Relaxed point defects in SrSiO3 (Pm-3m)

Each is one defect in a periodic cell, named by the atoms that it adds and removes. Nearby atoms may have rearranged, and its site needn't be the most stable one. Unless it was free, the lattice is the bulk crystal's, which may come from another functional.

N in place of one O atom (NO47Si16Sr16, charge +1, atomic moments summing to 1.5 μB), relaxed in HSE06:
80
Lattice="7.3156 7.3156 0 7.3156 0 -7.3156 0 7.3156 -7.3156" pbc="T T T"
O 5.504 7.33 -12.802
O 9.128 7.329 -12.802
Si 9.254 9.144 -12.802
Si 12.805 12.79 -12.803
O 5.504 9.144 -10.989
O 9.128 9.144 -10.99
Sr 10.98 10.981 -10.965
O 9.146 12.802 -10.974
O 12.802 12.801 -10.974
Sr 10.968 14.622 -10.964
Sr 7.316 7.27 -10.929
Si 12.805 9.144 -9.156
O 7.316 1.828 -9.141
O 3.658 5.486 -9.145
Si 5.479 5.486 -9.145
O 7.316 5.486 -9.145
Si 9.153 5.486 -9.145
O 5.486 7.315 -9.145
O 9.146 7.316 -9.145
Si 5.49 9.144 -9.133
O 7.316 9.144 -9.148
Si 9.142 9.144 -9.133
O 10.974 9.144 -9.145
O 9.146 10.972 -9.145
O 12.802 10.972 -9.145
Si 9.156 12.802 -9.145
Sr 7.316 3.702 -7.36
O 5.504 1.828 -7.3
O 9.128 1.828 -7.3
O 1.831 5.486 -7.315
O 5.486 5.486 -7.315
O 9.146 5.486 -7.315
Sr 3.664 7.306 -7.325
Sr 7.316 7.316 -7.314
Sr 10.968 7.306 -7.325
O 5.489 9.144 -7.314
O 9.143 9.144 -7.314
Sr 7.316 10.972 -7.314
Sr 10.968 10.982 -7.325
Si 5.377 1.828 -5.487
N 7.316 1.828 -5.487
O 5.504 3.642 -5.487
O 9.128 3.642 -5.487
O 0 5.489 -5.487
Si 1.827 5.474 -5.487
O 3.658 5.486 -5.487
Si 5.49 5.498 -5.487
O 7.316 5.483 -5.486
Si 9.142 5.498 -5.487
O 10.974 5.486 -5.487
O 5.488 7.316 -5.487
O 9.144 7.316 -5.487
O 3.679 9.144 -5.487
Si 5.509 9.144 -5.487
O 7.316 9.144 -5.487
Si 9.123 9.144 -5.487
O 10.953 9.144 -5.487
O 5.488 10.971 -5.487
O 9.144 10.971 -5.487
O 1.83 5.486 -3.658
O 5.486 5.486 -3.658
Sr 7.316 7.316 -3.659
O 5.489 9.144 -3.659
O 9.143 9.144 -3.66
Sr 7.316 10.971 -3.659
Sr 3.652 3.666 -3.649
Sr 7.316 3.701 -3.615
Sr 3.664 7.306 -3.649
O 1.83 0 -1.829
Si 1.827 1.828 -1.841
O 3.658 1.828 -1.829
O 1.83 3.656 -1.829
O 5.486 3.657 -1.829
O 3.658 5.486 -1.829
Si 5.476 5.486 -1.829
O 7.316 5.486 -1.829
O 5.486 7.315 -1.829
Sr 3.664 3.666 -0.009
O 5.486 5.486 0
Sr 7.316 7.271 -0.044

N in place of one O atom (NO47Si16Sr16, atomic moments summing to 0.7 μB), relaxed in HSE06:
80
Lattice="7.3156 7.3156 0 7.3156 0 -7.3156 0 7.3156 -7.3156" pbc="T T T"
O 5.507 7.322 -12.807
O 9.134 7.32 -12.807
N 7.322 9.143 -12.803
Si 9.168 9.143 -12.803
O 10.979 12.8 -12.803
Si 12.813 12.798 -12.803
O 5.494 5.491 -10.979
Sr 3.664 7.312 -10.972
Sr 7.321 7.32 -10.951
Sr 10.98 10.974 -10.972
O 9.149 12.796 -10.977
O 5.461 9.145 -10.944
O 9.18 9.145 -10.942
Sr 7.321 10.975 -10.942
O 5.491 3.664 -9.154
O 9.152 14.621 -9.154
O 3.664 5.485 -9.145
Si 5.492 5.485 -9.145
O 7.321 5.485 -9.145
Si 9.149 5.485 -9.145
O 5.491 7.307 -9.136
O 9.151 7.307 -9.135
O 3.664 9.143 -9.144
Si 5.482 9.143 -9.148
O 7.319 9.145 -9.141
Si 9.16 9.143 -9.148
O 10.979 9.143 -9.145
Si 12.798 9.143 -9.142
O 5.49 10.98 -9.136
O 9.152 10.98 -9.136
O 7.32 12.801 -9.145
Si 9.156 12.801 -9.145
Sr 3.664 3.659 -7.318
Sr 7.321 3.65 -7.339
O 1.833 5.49 -7.313
O 5.494 5.479 -7.311
O 9.148 5.479 -7.311
Sr 3.664 7.312 -7.318
Sr 7.321 7.316 -7.317
Sr 10.977 7.312 -7.318
O 1.865 9.141 -7.347
O 5.488 9.144 -7.313
O 9.153 9.144 -7.315
O 12.777 9.141 -7.345
Sr 3.663 10.974 -7.318
Sr 7.321 10.97 -7.317
O 5.493 12.805 -7.312
O 3.664 1.827 -5.487
Si 5.475 1.828 -5.487
O 5.507 3.649 -5.483
O 1.835 3.656 -5.487
O 9.134 3.65 -5.483
O 0.004 5.485 -5.489
Si 1.828 5.483 -5.487
O 3.664 5.486 -5.487
Si 5.498 5.488 -5.487
O 7.32 5.486 -5.485
Si 9.144 5.488 -5.487
O 5.491 7.316 -5.487
O 9.15 7.315 -5.487
O 3.657 9.143 -5.487
Si 5.495 9.143 -5.487
O 7.321 9.143 -5.487
Si 9.148 9.143 -5.487
O 5.491 10.97 -5.487
O 1.838 1.827 -3.659
Sr 0.005 3.655 -3.657
Sr 3.662 3.659 -3.656
O 1.832 5.491 -3.663
O 5.493 5.481 -3.662
Sr 3.663 7.312 -3.656
Sr 7.321 7.316 -3.657
O 5.488 9.143 -3.661
Si 1.844 1.827 -1.827
O 1.835 3.664 -1.839
O 3.662 5.485 -1.829
Si 5.486 5.485 -1.829
O 5.49 7.306 -1.838
O 7.319 9.141 -1.834
Sr 7.321 7.311 -0.032
